Relaxed structures: Pnma LaInO3(100) on Pnma CaZrO3(001)

1 cell of LaInO3(100) on 1 of CaZrO3(001), with [001] along [100]; the film is strained by +0.7% and −2.8% in the plane and +1.1% along its normal. The learned potential PET-MAD placed the film on the substrate, for up to three pairs of terminations. DFT then relaxed up to 6 Å on each side of the interface, with the rest of the substrate held and the rest of the film rigid, and the same atoms of each slab alone.

The interface (14 Ca, 14 In, 14 La, 84 O and 14 Zr atoms), relaxed in r2SCAN+rVV10:
140
Lattice="5.7655 0 0 0 7.9986 0 0 0 53.76" pbc="T T F"
O 2.029 0.068 7.244
O 2.03 3.935 7.246
O 5.543 6.001 7.435
Ca 3.173 6.002 7.753
Ca 3.115 2.001 7.966
O 5.495 2.001 8.033
Zr 0.277 4.067 8.072
Zr 0.278 7.933 8.071
O 4.092 4.366 9.174
O 4.093 7.634 9.175
O 1.03 4.343 9.877
O 1.03 7.654 9.876
O 2.599 2 10.199
Zr 2.924 0.001 10.806
Zr 2.924 3.998 10.806
Ca 5.446 5.999 10.789
Ca 0.325 2 10.963
O 3.122 5.999 11.419
O 4.588 0.486 11.961
O 4.587 3.514 11.961
O 1.732 0.454 12.525
O 1.732 3.545 12.525
O 0.239 5.999 13.024
Ca 3.185 2 13.547
Zr 0 0 13.622
Zr 0 3.999 13.622
Ca 2.581 5.999 13.697
O 5.527 2 14.219
O 4.034 4.454 14.718
O 4.034 7.544 14.718
O 1.151 4.454 15.312
O 1.151 7.544 15.312
O 2.644 2 15.81
Ca 5.464 5.999 16.333
Zr 2.883 0 16.408
Zr 2.883 3.999 16.408
Ca 0.302 2 16.483
O 3.122 5.999 17.005
O 4.615 0.454 17.504
O 4.615 3.545 17.504
O 1.732 0.454 18.098
O 1.732 3.545 18.098
O 0.239 5.999 18.596
Ca 3.185 2 19.119
Zr 0 0 19.194
Zr 0 3.999 19.194
Ca 2.581 5.999 19.269
O 5.527 2 19.791
O 4.034 4.454 20.29
O 4.034 7.544 20.29
O 1.177 4.459 20.876
O 1.177 7.539 20.876
O 2.67 1.999 21.398
Ca 5.467 5.999 21.919
Zr 2.892 0.003 21.99
Ca 0.312 1.999 22.023
Zr 2.892 3.996 21.99
O 3.09 5.998 22.602
O 4.761 0.248 22.915
O 4.761 3.75 22.915
O 1.767 0.46 23.707
O 1.768 3.539 23.707
O 0.359 5.998 24.586
Zr 5.707 0.069 24.72
Zr 5.707 3.929 24.72
Ca 2.693 5.998 24.851
Ca 2.869 1.999 25.103
O 5.193 1.999 25.11
O 4.065 4.483 25.898
O 4.064 7.513 25.898
O 1.051 0.251 26.516
O 1.051 3.746 26.516
O 3.412 1.999 27.4
La 5.614 5.998 27.397
In 2.841 0.006 27.671
In 2.841 3.991 27.671
La 5.752 1.999 27.866
O 2.206 5.997 27.864
O 4.571 4.464 28.859
O 4.57 7.53 28.86
O 1.698 0.445 29.467
O 1.699 3.553 29.467
O 5.033 1.998 30.284
La 2.896 5.997 30.318
In 5.705 0.015 30.641
In 5.706 3.982 30.641
La 2.745 1.999 30.947
O 0.595 5.998 30.895
O 3.947 4.458 31.823
O 3.945 7.537 31.821
O 1.055 0.455 32.453
O 1.061 3.539 32.45
O 3.495 1.998 33.344
La 5.628 5.998 33.297
In 2.824 3.998 33.632
In 2.824 7.997 33.63
O 2.153 5.997 33.918
La 0.02 1.999 33.964
O 4.587 4.458 34.81
O 4.59 7.538 34.811
O 1.709 0.456 35.456
O 1.705 3.539 35.452
O 5.036 1.998 36.347
La 2.902 5.998 36.3
In 5.707 3.998 36.634
In 5.707 7.997 36.632
O 0.612 5.997 36.92
La 2.745 1.999 36.966
O 3.942 4.457 37.812
O 3.942 7.538 37.813
O 1.055 0.455 38.458
O 1.061 3.539 38.455
O 3.495 1.998 39.349
La 5.628 5.998 39.302
In 2.824 3.998 39.636
In 2.824 7.997 39.635
O 2.153 5.997 39.922
La 0.02 1.999 39.969
O 4.587 4.458 40.815
O 4.59 7.538 40.816
O 1.709 0.456 41.46
O 1.705 3.539 41.457
La 2.902 5.997 42.26
O 5.078 1.998 42.451
In 5.727 4.016 42.657
In 5.727 7.98 42.657
La 2.707 1.999 43.019
O 0.616 5.997 42.972
O 3.894 4.407 43.708
O 3.896 7.583 43.711
O 1.113 0.452 44.495
O 1.115 3.546 44.494
La 5.664 5.999 45.428
O 3.238 1.997 45.497
In 2.919 4.116 45.577
In 2.921 7.88 45.578
La 5.575 1.999 45.884
O 2.145 5.999 46.022
O 4.785 4.145 46.525
O 4.785 7.851 46.527

The strained slab of Pnma LaInO3(100) alone (14 In, 14 La and 42 O atoms), relaxed in r2SCAN+rVV10:
70
Lattice="5.7655 0 0 0 7.9986 0 0 0 33.6" pbc="T T F"
O 0.861 0.142 6.925
O 0.861 3.854 6.924
O 3.498 1.998 7.403
La 0.063 5.997 7.567
In 2.735 0.112 7.857
In 2.735 3.884 7.855
O 2.441 5.997 7.906
La 5.745 1.999 8.009
O 4.532 4.445 8.949
O 4.532 7.549 8.95
O 1.758 0.408 9.719
O 1.757 3.586 9.716
La 2.948 5.996 10.431
O 5.035 1.998 10.461
In 5.694 0.016 10.778
In 5.695 3.979 10.778
O 0.582 5.997 10.951
La 2.752 1.998 11.166
O 3.969 4.47 11.993
O 3.968 7.524 11.992
O 1.054 0.454 12.614
O 1.059 3.538 12.611
O 3.493 1.997 13.505
La 5.627 5.997 13.458
In 2.822 3.997 13.793
In 2.823 7.996 13.791
La 0.018 1.998 14.125
O 2.151 5.997 14.079
O 4.585 4.457 14.972
O 4.588 7.537 14.972
O 1.707 0.455 15.617
O 1.704 3.538 15.613
O 5.034 1.997 16.508
La 2.901 5.997 16.461
In 5.705 3.997 16.795
In 5.705 7.996 16.794
La 2.744 1.998 17.127
O 0.61 5.997 17.081
O 3.941 4.456 17.974
O 3.941 7.538 17.974
O 1.054 0.454 18.619
O 1.059 3.538 18.616
O 3.493 1.997 19.51
La 5.627 5.997 19.463
In 2.822 3.997 19.797
In 2.823 7.996 19.796
La 0.018 1.998 20.13
O 2.151 5.997 20.084
O 4.585 4.457 20.976
O 4.588 7.537 20.977
O 1.707 0.455 21.621
O 1.704 3.538 21.618
La 2.9 5.997 22.421
O 5.077 1.998 22.612
In 5.725 4.015 22.819
In 5.726 7.979 22.818
O 0.615 5.997 23.133
La 2.705 1.998 23.18
O 3.892 4.406 23.869
O 3.894 7.583 23.872
O 1.112 0.451 24.657
O 1.113 3.545 24.655
La 5.663 5.998 25.59
O 3.237 1.996 25.659
In 2.917 4.115 25.738
In 2.919 7.88 25.739
La 5.573 1.999 26.045
O 2.143 5.998 26.183
O 4.783 4.144 26.686
O 4.783 7.85 26.688
